Relaxed structures from a DFT study of the gas-phase protolysis BCl3 + CH3CH(CH3)OH → BCl2OCH(CH3)2 + HCl

They can include metastable forms and fragments. Learned potentials proposed many of the starting structures.

A free molecule (1 B, 3 C, 2 Cl, 7 H and 1 O atoms, singlet), relaxed in ωB97X-D3(BJ):
14
pbc="F F F"
C -0.582 1.21 0.616
H 0.228 1.603 1.249
H -1.513 1.219 1.203
H -0.708 1.877 -0.251
C -0.27 -0.204 0.151
H -0.102 -0.853 1.025
C -1.351 -0.8 -0.734
H -2.299 -0.867 -0.179
H -1.069 -1.81 -1.066
H -1.508 -0.171 -1.624
O 0.949 -0.18 -0.629
B 2.178 -0.292 -0.128
Cl 3.545 -0.209 -1.229
Cl 2.503 -0.524 1.594

The reactants' complex (1 B, 3 C, 3 Cl, 8 H and 1 O atoms, singlet), relaxed in ωB97X-D3(BJ):
16
pbc="F F F"
Cl 1.043 -1.126 2.591
B 1.842 -0.36 1.156
Cl 3.303 -1.24 0.524
Cl 2.135 1.431 1.374
C -0.531 1.22 -1.103
H -0.451 0.748 -2.097
H -1.486 1.764 -1.07
H 0.284 1.947 -0.973
C -0.509 0.179 -0.002
H -0.52 0.66 0.985
C -1.587 -0.881 -0.1
H -1.467 -1.622 0.702
H -1.549 -1.395 -1.073
H -2.575 -0.407 0.005
O 0.802 -0.521 -0.038
H 1.266 -0.397 -0.881
